Relaxed crystal structures

ScIr (Pm-3m), relaxed in PBE:
{"group": "Pm-3m", "cell": {"a": 3.229}, "sites": [["Sc", "1a", 0, 0, 0], ["Ir", "1b", 0.5, 0.5, 0.5]]}

RhAl (Pm-3m), relaxed in PBE:
{"group": "Pm-3m", "cell": {"a": 3.001}, "sites": [["Al", "1a", 0, 0, 0], ["Rh", "1b", 0.5, 0.5, 0.5]]}
